Relaxed surfaces of Hf3ZrO (R-3)

Miller indices refer to the conventional cell with roughly a = 11.2 Å, c = 15.4 Å. A slab's termination, or an adsorbate's site, needn't be the most stable one. Unless it was free, the lattice is the bulk crystal's, which may come from another functional.

A (4-2-23) slab (90 Hf, 30 O and 30 Zr atoms), relaxed in r2SCAN with the first 60 atoms held:
150
Lattice="12.0847 0 0 5.187 18.6867 0 0 0 26.2946" pbc="T T F"
O 12.512 3.236 11.423
O 14.256 9.46 11.431
O 15.955 15.698 11.414
Hf 3.66 0.705 12.413
Hf 10.589 3.826 12.435
Hf 6.265 9.963 12.409
Hf 12.309 10.004 12.44
Zr 13.199 13.091 12.444
Hf 14.005 16.198 12.409
Zr 9.721 0.646 12.485
Hf 4.48 3.785 12.473
Hf 5.362 6.88 12.492
Zr 11.473 6.906 12.459
Hf 7.125 13.124 12.455
Hf 7.987 16.222 12.45
O 3.449 5.752 12.65
O 9.491 5.752 12.65
O 12.085 15.095 12.65
Hf 1.535 4.623 12.808
Zr 7.509 4.597 12.841
Hf 2.417 7.718 12.827
Zr 9.261 10.857 12.815
Hf 4.097 13.968 12.85
Hf 4.96 17.066 12.845
Hf 0.633 1.54 12.891
Hf 6.673 1.499 12.859
Hf 8.393 7.677 12.865
Hf 3.238 10.798 12.887
Hf 10.165 13.992 12.891
Zr 10.971 17.099 12.856
O 4.726 2.043 13.869
O 6.47 8.267 13.877
O 8.214 14.492 13.886
Hf 2.775 2.543 14.863
Hf 8.843 2.567 14.905
Zr 3.679 5.677 14.939
Hf 9.702 5.737 14.867
Hf 10.523 8.817 14.927
Hf 4.547 8.858 14.889
Zr 5.431 11.938 14.914
Hf 11.405 11.912 14.946
Hf 6.267 15.036 14.895
Hf 12.307 14.994 14.864
Zr 7.156 18.123 14.898
Hf 13.167 18.156 14.91
O 0.855 1.44 15.104
O 3.449 10.783 15.104
O 9.491 10.783 15.104
Hf 4.953 0.312 15.304
Hf 11.02 0.337 15.345
Hf 5.815 3.411 15.299
Zr 11.826 3.444 15.31
Hf 12.715 6.531 15.314
Hf 6.675 6.572 15.345
Zr 13.551 9.628 15.295
Hf 7.578 9.655 15.263
Hf 8.46 12.749 15.281
Hf 14.435 12.709 15.319
Hf 9.28 15.829 15.341
Zr 15.304 15.889 15.27
O 12.077 5.02 7.582
Hf 1.89 6.159 7.604
Hf 7.968 6.162 7.649
Zr 2.865 9.278 7.61
Hf 8.844 9.343 7.589
O 8.642 14.362 7.566
O 14.671 14.375 7.585
Zr 4.571 15.541 7.649
Hf 11.455 18.571 7.588
Zr 1.112 2.999 7.656
Hf 7.126 3.061 7.655
Hf 3.652 12.434 7.672
Hf 9.654 12.395 7.658
Hf 10.541 15.507 7.675
Hf 5.463 18.622 7.666
Zr 9.165 0.798 7.919
Hf 3.211 0.726 7.994
Hf 10.162 3.996 8.015
Zr 10.9 7.03 8.01
Hf 11.829 10.144 8
Hf 5.776 10.174 8.001
Hf 6.68 13.299 8.035
Zr 12.634 13.281 8.037
Hf 13.558 16.248 8.01
Hf 7.573 16.315 8.038
Hf 4.036 3.952 8.072
Hf 4.909 7.01 8.055
O 8.218 4.435 8.99
O 9.911 10.677 8.982
O 11.664 16.866 8.984
Hf 12.301 4.919 9.944
Hf 13.18 8.095 9.944
Zr 5.468 1.844 9.968
Hf 11.405 1.854 9.995
Hf 6.267 4.972 10.01
Zr 7.18 8.074 9.956
Hf 7.963 11.165 9.959
Hf 14.032 11.19 9.957
Zr 8.898 14.282 10.019
Hf 14.893 14.371 9.958
Hf 15.724 17.439 9.985
Hf 9.748 17.471 9.994
O 3.448 0.706 10.195
O 9.489 0.72 10.179
O 6.029 10.084 10.2
Hf 12.769 18.259 10.346
Hf 2.353 2.645 10.42
Hf 8.463 2.694 10.366
Zr 3.19 5.83 10.367
Hf 9.292 5.767 10.432
Hf 10.142 8.942 10.392
Hf 4.107 8.961 10.415
Hf 10.996 12.015 10.41
Zr 4.916 12.068 10.43
Hf 5.825 15.16 10.42
Hf 11.874 15.188 10.443
Zr 6.654 18.261 10.397
O 9.072 0.828 16.301
O 10.762 7.075 16.304
O 12.505 13.312 16.306
Hf 1.103 1.292 17.324
Hf 7.147 1.38 17.271
Zr 8.082 4.471 17.253
Hf 8.822 7.5 17.265
Hf 3.677 10.81 17.35
Hf 10.605 13.936 17.268
Zr 11.516 16.917 17.253
Hf 1.983 4.497 17.383
Hf 2.837 7.585 17.415
Zr 9.795 10.708 17.374
Hf 4.427 13.85 17.442
Hf 5.344 16.969 17.459
Zr 4.107 2.201 17.574
Hf 10.992 5.324 17.635
Zr 5.826 8.521 17.564
Hf 11.835 8.483 17.641
Zr 7.517 14.636 17.566
Hf 13.59 14.704 17.617
Hf 14.467 17.795 17.638
Hf 10.125 2.171 17.694
O 6.925 6.477 17.703
Hf 12.69 11.593 17.694
O 9.508 15.791 17.708
O 15.488 15.836 17.74
Hf 5.018 5.409 17.83
Hf 6.593 11.654 17.751
Hf 8.352 17.659 17.777
O 3.123 5.822 18.459
O 4.742 12.129 18.52
O 6.559 18.307 18.502

A (22-43) slab (90 Hf, 30 O and 30 Zr atoms), relaxed in r2SCAN with the first 33 atoms held:
150
Lattice="12.0847 0 0 -5.187 18.6867 0 0 0 27.2722" pbc="T T F"
O 6.042 0 12.409
O -2.593 9.343 12.409
O 3.449 9.343 12.409
Zr 9.261 2.553 13.396
Hf 8.46 5.662 13.423
Hf 1.535 8.773 13.396
Zr 7.509 8.783 13.436
Hf 0.631 11.922 13.435
Hf 6.675 11.972 13.421
Hf -0.227 15.022 13.43
Zr 5.784 15.051 13.411
Hf -1.065 18.198 13.427
Hf 4.953 18.15 13.42
Hf 3.238 2.573 13.487
Hf 2.351 5.667 13.478
O 2.172 0.603 13.645
O 0.428 6.828 13.636
O -1.316 13.052 13.628
Hf 0.225 1.733 13.837
Zr 5.431 4.872 13.836
Hf -1.496 7.989 13.794
Hf 4.48 7.994 13.849
Hf -2.383 11.082 13.785
Hf -3.267 14.144 13.846
Hf -4.105 17.32 13.842
Hf 6.265 1.683 13.851
Hf -0.68 4.882 13.877
Zr 3.679 11.102 13.877
Hf 2.8 14.192 13.852
Zr 1.969 17.291 13.861
O 3.449 4.312 14.863
O 9.491 4.312 14.863
O 6.898 13.655 14.863
O 2.554 0.698 7.798
O 5.956 10.031 7.754
Zr 0.653 0.147 8.449
O 3.87 4.449 8.547
Hf 4.132 9.563 8.486
O 0.441 16.831 8.543
Hf 6.716 0.161 8.634
Zr -1.113 6.388 8.556
O 2.163 10.654 8.578
Zr -2.813 12.653 8.562
Hf 2.349 15.721 8.64
Hf -0.242 3.272 8.674
Hf 5.835 3.311 8.656
Hf 4.974 6.395 8.703
Hf -1.892 9.499 8.667
Hf 3.196 12.611 8.709
Hf -3.661 15.765 8.674
Hf 2.802 2.454 8.826
Hf -1.497 18.022 8.82
Zr 7.129 8.659 8.881
Hf 6.189 11.695 8.936
Zr 8.798 2.457 9.044
Hf 1.918 5.469 8.986
Hf 7.908 5.506 8.992
Hf 1.056 8.7 9.05
Hf 0.194 11.773 9.047
Hf -0.69 14.95 9.037
Zr 5.373 14.925 8.965
Hf 4.414 17.977 8.97
O 0.007 5.013 9.962
O -2.594 14.39 9.974
O 3.423 14.362 9.975
Zr 4.908 1.353 10.869
Hf 11.039 1.354 10.936
Zr 3.232 7.557 10.93
Hf 8.409 10.687 10.934
Hf 7.556 13.802 10.947
Hf 6.686 16.959 10.938
Hf 4.102 4.474 10.978
Hf 10.148 4.515 10.974
Hf 9.313 7.617 10.996
Hf 2.426 10.675 10.953
Zr 1.453 13.808 10.998
Hf 0.647 16.997 10.954
O 8.208 5.638 11.19
O 6.458 11.855 11.167
O 4.724 18.093 11.164
Hf 3.664 16.112 11.342
Hf 1.934 0.535 11.411
Hf 7.965 0.499 11.399
Zr 1.122 3.641 11.413
Hf 7.108 3.658 11.408
Hf 0.206 6.696 11.394
Hf 6.288 6.785 11.407
Zr -0.619 9.92 11.397
Hf 5.364 9.903 11.415
Hf -1.59 13.02 11.404
Hf 4.549 13.029 11.367
Zr -2.345 16.131 11.429
Hf 7.566 3.759 15.843
Zr -0.237 10.003 15.838
Zr -1.963 16.232 15.833
Hf 2.447 0.633 15.871
Hf 8.408 0.638 15.916
Zr 1.469 3.741 15.879
Hf 0.649 6.947 15.874
Hf 6.668 6.873 15.864
Hf 5.808 9.994 15.878
Hf -1.053 13.127 15.871
Hf 4.976 13.168 15.895
Hf 4.07 16.233 15.914
O 6.481 1.813 16.081
O 4.732 8.018 16.082
O 3.023 14.26 16.129
Hf 4.519 2.941 16.286
Hf 10.499 2.964 16.326
Hf 3.644 6.032 16.28
Hf 2.783 9.125 16.302
Hf 8.843 9.151 16.293
Zr 7.986 12.229 16.321
Hf 7.137 15.337 16.312
Hf 1.062 15.365 16.338
Hf 0.208 18.53 16.335
Zr 6.304 18.533 16.281
Zr 9.719 6.061 16.359
Hf 1.913 12.299 16.407
O 0.85 8.616 17.311
O -1.726 17.96 17.305
O 4.333 17.967 17.298
Hf 0.661 1.882 18.226
Hf -0.185 4.899 18.245
Hf -2.779 14.322 18.244
Hf -3.62 17.366 18.238
Hf 6.804 1.867 18.285
Zr 5.853 4.981 18.262
Hf 5.052 8.098 18.285
Hf -1.083 8.2 18.277
Hf -1.878 11.208 18.251
Zr 2.365 17.461 18.302
Zr 4.124 11.196 18.361
Hf 3.353 14.273 18.359
Hf 9.743 1.012 18.629
Hf 2.766 4.111 18.628
Hf 8.819 4.128 18.636
Hf 7.955 7.24 18.613
Hf 1.062 10.336 18.627
Hf 7.154 10.352 18.585
Hf -0.69 16.562 18.637
Hf 5.422 16.585 18.564
Zr 3.71 1.01 18.718
O 10.776 2.971 18.709
Zr 1.967 7.239 18.7
O 9.064 9.195 18.708
Zr 0.196 13.501 18.693
O 7.329 15.476 18.706
Hf 6.199 13.514 18.8
O 4.409 12.956 19.542

A (0001) slab (72 Hf, 24 O and 24 Zr atoms), relaxed in r2SCAN:
120
Lattice="11.1967 0 0 0 19.3933 0 0 0 25.2103" pbc="T T F"
O 0.003 0.007 7.777
O 0.002 6.476 7.824
O 5.596 16.149 7.801
Hf 10.366 1.624 8.732
Hf 10.214 17.865 8.725
Hf 1.82 19.309 8.733
Hf 10.361 4.864 8.774
Zr 7.417 6.411 8.836
Hf 1.812 6.544 8.785
Hf 10.219 7.999 8.795
Hf 4.662 8.098 8.835
Hf 7.446 9.686 8.826
Zr 1.849 9.753 8.82
Hf 4.676 11.296 8.827
Zr 7.529 12.903 8.824
Hf 4.757 14.545 8.771
Hf 7.409 16.239 8.759
Hf 4.629 17.684 8.75
Zr 7.384 0.079 8.868
Hf 4.689 1.681 8.93
Hf 7.396 3.236 8.938
Zr 1.967 3.278 8.868
Hf 4.689 4.814 8.936
Hf 10.299 11.339 8.912
Hf 1.826 12.931 8.904
Hf 10.293 14.481 8.907
Zr 1.845 16.06 8.852
O 2.816 17.783 10.048
O 8.4 17.763 10.048
O 11.182 3.241 10.061
O 2.787 8.075 10.068
O 8.402 8.076 10.068
O 5.601 12.938 10.054
Hf 0.893 1.6 11.212
Hf 6.547 8.131 11.248
Hf 3.758 9.659 11.246
Hf 6.476 11.304 11.243
Hf 0.943 17.822 11.207
Hf 9.373 19.361 11.212
Zr 3.746 0.02 11.28
Zr 9.304 3.22 11.291
Hf 0.868 4.843 11.313
Zr 3.737 6.453 11.312
Hf 9.346 6.509 11.307
Hf 0.953 8.041 11.31
Zr 9.325 9.719 11.306
Hf 0.936 11.324 11.332
Zr 3.719 12.927 11.293
Hf 9.343 12.915 11.333
Hf 0.923 14.526 11.337
Hf 6.49 14.543 11.291
Zr 9.357 16.142 11.273
Hf 3.763 16.213 11.296
Hf 6.571 17.728 11.293
Hf 6.525 1.634 11.376
Hf 3.747 3.234 11.376
Hf 6.519 4.85 11.373
O 0.002 19.389 12.528
O 11.187 6.464 12.614
O 5.596 9.701 12.565
O 0.002 12.924 12.645
O 5.608 16.161 12.597
O 5.596 3.237 12.682
Hf 1.851 -0.001 13.835
Hf 10.27 1.598 13.834
Hf 10.276 17.775 13.838
Zr 7.491 0.012 13.919
Zr 1.852 3.212 13.93
Hf 10.224 4.898 13.917
Hf 1.835 6.412 13.915
Zr 7.438 6.483 13.938
Hf 4.675 8.1 13.874
Hf 10.305 8.082 13.92
Zr 1.88 9.699 13.917
Hf 7.452 9.71 13.877
Hf 4.663 11.302 13.878
Zr 7.471 12.907 13.905
Hf 4.646 14.584 13.9
Hf 7.449 16.117 13.903
Zr 1.861 16.172 13.898
Hf 4.731 17.783 13.897
Hf 4.705 1.632 13.998
Hf 7.423 3.264 13.998
Hf 4.655 4.803 14.004
Hf 10.319 11.321 13.967
Hf 1.84 12.967 13.964
Hf 10.248 14.495 13.962
O 8.393 14.549 15.142
O 2.811 14.55 15.142
O 5.613 19.384 15.149
O 2.782 4.842 15.163
O 8.395 4.863 15.162
O 11.194 9.687 15.156
Hf 0.91 1.551 16.28
Zr 9.411 3.153 16.342
Hf 6.502 8.144 16.304
Hf 3.772 9.694 16.306
Hf 6.496 11.287 16.298
Hf 0.91 17.811 16.274
Zr 3.631 19.347 16.342
Hf 9.399 19.39 16.273
Zr 3.753 6.566 16.358
Hf 0.842 8.08 16.44
Zr 9.266 9.723 16.387
Hf 0.922 11.33 16.384
Zr 3.749 12.872 16.39
Hf 9.349 12.94 16.385
Hf 0.936 14.527 16.376
Hf 6.576 14.626 16.416
Hf 3.787 16.081 16.426
Zr 9.378 16.214 16.374
Hf 6.434 17.761 16.437
Hf 6.429 1.609 16.478
Hf 3.778 3.317 16.478
Hf 6.581 4.761 16.485
Hf 0.969 4.941 16.46
Hf 9.386 6.387 16.452
O 5.596 3.225 17.434
O 0.002 6.476 17.409
O 5.597 16.149 17.386

A (4-2-23) slab (90 Hf, 30 O and 30 Zr atoms), relaxed in r2SCAN with the first 33 atoms held:
150
Lattice="12.0847 0 0 5.187 18.6867 0 0 0 27.2637" pbc="T T F"
O 12.512 3.236 12.4
O 14.256 9.46 12.409
O 15.955 15.698 12.392
Hf 3.66 0.705 13.39
Hf 10.589 3.826 13.413
Zr 11.473 6.906 13.437
Hf 6.265 9.963 13.387
Hf 12.309 10.004 13.418
Hf 7.125 13.124 13.433
Zr 13.199 13.091 13.422
Hf 7.987 16.222 13.428
Hf 14.005 16.198 13.386
Zr 9.721 0.646 13.462
Hf 4.48 3.785 13.451
Hf 5.362 6.88 13.469
O 3.449 5.752 13.628
O 9.491 5.752 13.628
O 12.085 15.095 13.628
Hf 6.673 1.499 13.837
Hf 1.535 4.623 13.786
Zr 7.509 4.597 13.818
Hf 2.417 7.718 13.804
Hf 8.393 7.677 13.843
Zr 9.261 10.857 13.793
Hf 4.097 13.968 13.827
Hf 4.96 17.066 13.822
Zr 10.971 17.099 13.833
Hf 0.633 1.54 13.868
Hf 3.238 10.798 13.865
Hf 10.165 13.992 13.869
O 4.726 2.043 14.846
O 6.47 8.267 14.855
O 8.214 14.492 14.863
O 7.33 18.057 7.762
O 8.653 14.33 8.537
Hf 5.477 18.534 8.503
Hf 7.116 3.042 8.635
O 12.057 5.018 8.566
Hf 1.879 6.144 8.577
Hf 7.958 6.155 8.628
Zr 2.863 9.273 8.592
Hf 8.845 9.333 8.567
Hf 9.651 12.372 8.632
O 14.664 14.367 8.569
Hf 11.47 18.566 8.571
Zr 1.079 2.992 8.688
Hf 3.651 12.428 8.65
Zr 4.557 15.52 8.672
Hf 10.577 15.455 8.654
Hf 7.643 16.321 8.84
Hf 3.205 0.697 8.925
Zr 9.158 0.792 8.892
Hf 4.026 3.978 9.042
Hf 10.146 4.005 8.995
Hf 4.898 7.002 9.034
Zr 10.894 7.026 8.993
Hf 11.829 10.131 8.982
Hf 5.784 10.179 8.98
Hf 6.679 13.269 9.004
Zr 12.644 13.269 9.02
Hf 13.564 16.236 9.006
O 8.206 4.431 9.969
O 9.911 10.668 9.964
O 11.661 16.854 9.963
Hf 12.285 4.922 10.934
Zr 7.174 8.067 10.931
Hf 13.181 8.093 10.921
Hf 7.963 11.158 10.939
Hf 14.033 11.186 10.938
Hf 9.714 17.466 10.911
Zr 5.471 1.835 10.96
Hf 11.413 1.854 10.967
Hf 6.255 4.963 10.984
Zr 8.894 14.275 10.988
Hf 14.889 14.365 10.954
Hf 15.711 17.43 10.963
O 9.481 0.717 11.143
O 3.455 0.723 11.156
O 6.028 10.08 11.181
Hf 8.46 2.69 11.346
Zr 3.188 5.837 11.344
Hf 12.754 18.259 11.332
Hf 2.36 2.653 11.414
Hf 9.278 5.765 11.413
Hf 10.142 8.943 11.375
Hf 4.107 8.962 11.396
Hf 10.993 12.017 11.386
Zr 4.924 12.072 11.401
Hf 5.842 15.17 11.398
Hf 11.863 15.191 11.429
Zr 6.642 18.281 11.354
Hf 2.785 2.554 15.839
Hf 9.711 5.736 15.844
Hf 4.542 8.854 15.844
Hf 6.247 15.048 15.849
Hf 12.308 14.989 15.828
Hf 8.863 2.542 15.869
Zr 3.713 5.673 15.912
Hf 10.527 8.806 15.91
Zr 5.438 11.926 15.912
Hf 11.415 11.921 15.922
Zr 7.176 18.114 15.856
Hf 13.175 18.176 15.856
O 0.872 1.437 16.088
O 3.443 10.776 16.099
O 9.502 10.778 16.112
Hf 4.916 0.331 16.337
Hf 5.812 3.41 16.309
Zr 11.797 3.426 16.317
Hf 12.731 6.527 16.273
Hf 6.7 6.584 16.32
Hf 7.568 9.649 16.286
Zr 13.515 9.653 16.292
Hf 14.45 12.712 16.345
Hf 8.457 12.754 16.285
Hf 9.296 15.807 16.299
Zr 15.268 15.889 16.286
Hf 11.047 0.303 16.363
O 9.073 0.819 17.282
O 10.781 7.063 17.286
O 12.504 13.317 17.291
Hf 7.146 1.389 18.246
Hf 2.031 4.529 18.234
Zr 8.099 4.473 18.237
Hf 2.876 7.523 18.211
Hf 10.602 13.932 18.248
Zr 11.52 16.907 18.215
Hf 1.113 1.291 18.294
Hf 8.842 7.488 18.261
Hf 3.685 10.791 18.334
Zr 9.82 10.696 18.364
Hf 4.42 13.845 18.438
Zr 7.504 14.639 18.531
Hf 5.337 16.967 18.457
Zr 4.08 2.26 18.602
Hf 11.024 5.331 18.625
Hf 11.868 8.444 18.625
Zr 5.825 8.507 18.568
Hf 13.577 14.703 18.614
Hf 14.452 17.79 18.621
Hf 10.126 2.155 18.676
Hf 5.028 5.344 18.678
O 6.935 6.476 18.686
Hf 12.694 11.6 18.682
O 9.504 15.783 18.682
O 15.477 15.832 18.739
Hf 8.353 17.633 18.74
Hf 6.596 11.65 18.758
O 4.74 12.118 19.509
O 6.573 18.313 19.474

A (22-43) slab (90 Hf, 30 O and 30 Zr atoms), relaxed in r2SCAN with the first 60 atoms held:
150
Lattice="12.0847 0 0 -5.187 18.6867 0 0 0 26.2854" pbc="T T F"
Zr 4.074 11.177 10.941
Hf -3.652 17.397 10.941
Hf 0.631 1.859 10.98
Hf 6.675 1.909 10.967
Hf -0.227 4.959 10.976
Zr 5.784 4.988 10.956
Hf -1.065 8.134 10.972
Hf 4.953 8.087 10.966
Hf -1.949 11.197 11.032
Hf -2.836 14.29 11.024
Hf 3.273 14.285 10.968
Zr 2.322 17.406 10.982
O 10.768 2.989 11.173
O 9.069 9.226 11.19
O 7.325 15.451 11.182
Hf 9.702 1.019 11.331
Hf 5.402 16.612 11.34
Zr 3.679 1.039 11.422
Hf 2.8 4.128 11.398
Hf 8.818 4.081 11.391
Zr 1.969 7.228 11.407
Hf 7.98 7.257 11.388
Hf 1.078 10.306 11.396
Hf 7.122 10.356 11.383
Zr 0.244 13.496 11.381
Hf 6.218 13.505 11.422
Hf -0.707 16.617 11.395
O 6.898 3.592 12.409
O -1.738 12.935 12.409
O 4.304 12.935 12.409
Hf 4.978 3.103 13.427
Hf 10.995 3.055 13.42
Zr 10.117 6.145 13.396
Hf 9.315 9.253 13.423
Hf 2.391 12.365 13.396
Zr 8.364 12.375 13.436
Hf 1.486 15.514 13.435
Hf 7.53 15.564 13.421
Hf 0.628 18.614 13.43
Zr 6.639 18.643 13.411
Hf 4.093 6.165 13.487
Hf 3.206 9.258 13.478
O 3.027 4.195 13.645
O 1.283 10.419 13.636
O -0.461 16.644 13.628
Hf 1.938 2.225 13.842
Hf 1.08 5.325 13.837
Zr 6.286 8.464 13.836
Hf -0.64 11.58 13.794
Hf 5.336 11.585 13.849
Hf -1.527 14.674 13.785
Hf -2.412 17.736 13.846
Zr 8.012 2.196 13.861
Hf 7.12 5.274 13.851
Hf 0.175 8.473 13.877
Zr 4.534 14.694 13.877
Hf 3.656 17.784 13.852
O -1.738 7.904 14.863
O 4.304 7.904 14.863
O -4.332 17.247 14.863
O 9.419 4.301 7.745
O 3.443 4.315 7.776
O 6.812 13.635 7.761
Zr 1.565 3.74 8.521
Hf 7.644 3.718 8.523
Hf 4.991 13.176 8.49
O 6.485 1.756 8.567
O 4.729 8.057 8.559
Zr -0.261 10.007 8.563
O 3.015 14.259 8.568
Zr -1.954 16.245 8.558
Hf 8.387 0.644 8.683
Hf 2.383 0.69 8.685
Hf 0.628 6.87 8.704
Hf 6.678 6.913 8.705
Hf 5.817 10.005 8.684
Hf -1.053 13.106 8.682
Hf 4.048 16.214 8.692
Hf 4.566 2.968 8.818
Hf 3.663 6.054 8.826
Hf 10.468 2.987 8.929
Zr 9.692 6.059 8.92
Zr 7.985 12.269 8.906
Hf 7.062 15.3 8.947
Zr 6.245 18.496 8.95
Hf 2.77 9.084 8.989
Hf 8.76 9.146 8.978
Hf 1.918 12.3 9.031
Hf 1.048 15.377 9.033
Hf 0.162 18.547 9.031
O 0.864 8.622 9.964
O -1.73 17.982 9.974
O 4.294 17.963 9.968
Zr 4.071 1.138 15.838
Hf 8.419 7.353 15.845
Hf 10.125 1.133 15.929
Hf 3.295 4.223 15.874
Hf 9.258 4.223 15.921
Zr 2.321 7.335 15.88
Hf 1.506 10.542 15.875
Hf 7.521 10.465 15.871
Zr 0.605 13.594 15.856
Hf 6.673 13.589 15.883
Hf -0.202 16.715 15.879
Hf 5.829 16.747 15.875
O 7.335 5.401 16.084
O 5.59 11.606 16.08
O 3.884 17.838 16.111
Hf 1.076 0.239 16.317
Hf 7.105 0.273 16.343
Zr 0.255 3.433 16.29
Hf 6.243 3.436 16.337
Hf 5.374 6.534 16.287
Hf -0.735 6.555 16.326
Hf 4.496 9.625 16.284
Hf -2.392 12.749 16.309
Hf 3.643 12.723 16.31
Zr -3.247 15.84 16.326
Hf 2.758 15.877 16.338
Zr -1.509 9.659 16.356
O 4.309 2.864 17.311
O 10.375 2.872 17.316
O 1.705 12.214 17.318
Hf 2.411 2.261 18.245
Hf 1.507 5.48 18.227
Hf 0.662 8.498 18.242
Zr 5.008 14.79 18.247
Zr 8.407 2.338 18.301
Hf 7.647 5.479 18.286
Zr 6.701 8.568 18.261
Hf 5.9 11.721 18.283
Hf -0.226 11.797 18.289
Hf -1.032 14.808 18.275
Hf -1.921 17.914 18.258
Hf 4.197 17.923 18.308
Hf 5.347 1.466 18.639
Hf 11.446 1.494 18.622
Hf 10.59 4.612 18.626
Hf 3.614 7.702 18.629
Hf 9.67 7.726 18.64
Hf 8.808 10.832 18.613
Hf 7.989 13.941 18.635
Hf 1.93 13.953 18.633
Hf 7.113 17.061 18.646
O 1.269 0.385 18.719
Zr 4.559 4.604 18.715
O -0.461 6.566 18.707
Zr 2.819 10.833 18.704
O -2.165 12.791 18.724
Zr 1.072 17.08 18.711

A (10-10) slab (72 Hf, 24 O and 24 Zr atoms), relaxed in r2SCAN with the first 60 atoms held:
120
Lattice="11.1967 0 0 0 15.3154 0 0 0 26.4093" pbc="T T F"
Hf 0.954 8.963 10.732
Hf 10.222 11.486 10.737
Hf 10.311 1.248 10.772
Hf 4.673 1.283 10.781
Hf 0.926 3.822 10.768
Hf 6.484 3.858 10.777
Hf 4.718 6.381 10.757
Hf 10.266 6.388 10.765
Hf 6.573 8.934 10.812
O 2.799 10.21 10.774
O 8.398 10.21 10.774
Hf 4.644 11.458 10.817
Hf 0.88 14.04 10.791
Hf 6.529 14.032 10.784
Hf 3.744 8.934 12.336
O 0 0 12.391
Zr 1.891 1.312 12.381
Hf 7.455 1.283 12.394
O 5.598 2.57 12.391
Zr 9.334 3.793 12.364
Hf 3.758 3.858 12.43
Zr 1.845 6.417 12.374
Hf 7.453 6.381 12.445
O 5.598 7.658 12.391
Zr 9.352 8.898 12.407
Zr 1.862 11.523 12.417
Hf 7.439 11.458 12.351
O 5.598 12.745 12.391
Hf 3.742 14.032 12.387
Zr 9.305 14.003 12.401
Hf 4.667 1.283 13.997
Hf 10.317 1.276 13.99
Hf 0.974 3.829 14.044
Hf 6.553 3.858 13.964
O 2.799 5.105 14.007
O 8.398 5.105 14.007
Hf 4.624 6.381 13.969
Hf 10.242 6.353 14.049
Hf 0.931 8.927 14.016
Hf 6.478 8.934 14.024
Hf 4.713 11.458 14.004
Hf 10.271 11.493 14.013
Hf 6.524 14.032 14
Hf 0.886 14.068 14.009
Zr 7.443 1.312 15.606
O 0 2.553 15.623
Zr 3.754 3.793 15.64
Hf 9.342 3.829 15.568
Hf 1.84 6.353 15.583
Zr 7.461 6.417 15.65
O 0 7.64 15.623
Zr 3.707 8.898 15.633
Hf 9.34 8.927 15.62
O 5.598 10.21 15.623
Hf 1.857 11.493 15.626
Zr 7.49 11.523 15.613
O 0 12.781 15.623
Zr 3.736 14.003 15.596
Hf 1.854 1.276 15.677
Hf 9.356 14.068 15.662
O 2.809 0.008 7.601
Hf 4.495 1.223 7.618
Hf 6.71 14.149 7.58
O 8.408 15.312 7.595
Hf 10.075 1.253 7.664
Hf 1.038 3.889 7.684
Hf 6.69 3.862 7.677
Hf 10.096 6.333 7.683
Hf 4.489 6.354 7.656
Hf 6.648 8.922 7.695
Hf 1.096 8.985 7.666
Hf 4.542 11.416 7.683
Hf 10.182 11.416 7.664
Hf 1.129 14.086 7.669
O 11.189 7.667 9.023
Hf 1.782 1.25 9.091
Zr 7.375 1.348 9.128
O 11.139 2.564 9.065
O 5.579 5.108 9.064
Zr 7.484 11.548 9.136
O 0.065 12.75 9.059
Zr 3.864 13.966 9.09
Hf 9.419 14.052 9.075
Zr 3.677 3.758 9.179
Hf 9.292 3.846 9.206
Hf 1.871 6.36 9.175
Zr 7.493 6.425 9.183
Zr 3.724 8.886 9.159
Hf 9.335 8.963 9.191
Hf 1.905 11.476 9.211
Hf 10.288 1.282 17.198
Hf 0.885 3.84 17.245
Hf 10.302 6.38 17.24
Hf 0.883 8.934 17.216
Hf 10.315 11.467 17.192
Hf 0.906 14.056 17.185
Hf 4.629 1.189 17.348
Hf 6.543 3.876 17.282
Hf 4.625 6.354 17.305
Hf 6.499 9.004 17.265
Hf 4.698 11.45 17.252
O 2.787 15.277 17.33
O 8.43 0.038 17.356
Hf 6.602 14.117 17.371
Hf 7.36 1.425 18.723
Hf 3.835 3.685 18.741
Zr 9.44 3.862 18.739
Hf 7.343 6.516 18.746
Zr 9.455 8.95 18.709
Zr 1.714 11.498 18.713
Hf 7.385 11.626 18.736
Hf 3.811 13.882 18.698
Zr 1.713 1.325 18.764
O 5.603 2.532 18.796
O 11.188 5.112 18.762
Zr 1.725 6.356 18.773
O 5.61 7.693 18.788
Hf 3.854 8.855 18.767
O 5.584 12.767 18.78
Zr 9.53 13.981 18.769

A (10-11) slab (36 Hf, 12 O and 12 Zr atoms), relaxed in r2SCAN with the first 21 atoms held:
60
Lattice="8.2372 0 0 -0.6274 8.2133 0 0 0 30.089" pbc="T T F"
O 2.55 5.269 12.299
Hf 0.801 0.52 12.973
Hf 7.45 3.26 12.988
Hf 4.56 4.614 13
Zr 3.018 7.414 12.993
O 5.389 2.639 13.674
Hf 6.185 0.632 14.343
Hf 1.789 4.775 14.333
Zr 7.16 6.091 14.306
Hf 3.356 2.014 14.396
Zr 0.447 2.1 15.718
Hf 5.858 3.506 15.693
Hf 1.488 7.582 15.745
Hf 4.309 6.167 15.759
O 2.55 1.453 16.396
O 2.236 5.56 16.396
O 6.355 5.56 16.396
Hf 2.985 3.538 17.047
Hf 0.163 4.953 17.033
Zr 4.653 0.806 17.073
Hf 6.852 7.614 17.099
Zr 0.983 1.466 7.691
Hf 6.518 2.959 7.732
Hf 4.93 5.601 7.746
Hf 2.17 7.078 7.738
O 6.967 5.015 8.13
O 2.881 5.072 8.139
O 3.142 0.893 8.157
Hf 3.635 2.942 8.701
Zr 5.303 0.221 8.834
Hf 0.837 4.336 8.772
Hf 7.572 7.021 8.878
Hf 2.368 0.336 10.239
Hf 7.758 1.701 10.297
Zr 6.154 4.469 10.308
Hf 3.299 5.797 10.286
O -0.292 7.898 10.934
Hf 4.945 1.816 11.606
Zr 2.123 3.135 11.553
Hf 0.537 5.911 11.58
Hf 5.886 7.279 11.584
Hf 1.745 0.897 18.405
Hf 7.165 2.296 18.455
Zr 5.515 5.028 18.494
Hf 2.692 6.342 18.477
O 7.947 0.27 19.091
Hf 4.334 2.374 19.795
Zr 1.512 3.679 19.803
Hf -0.066 6.516 19.784
Hf 5.281 7.82 19.809
O 1.961 5.856 20.507
Hf 0.088 1.104 21.156
Hf 6.832 3.921 21.212
Hf 3.952 5.141 21.248
Zr 2.352 8.088 21.222
O 4.809 3.184 21.936
Hf 5.515 1.189 22.324
Hf 2.716 2.61 22.396
Hf 1.106 5.258 22.383
Zr 6.635 6.717 22.359
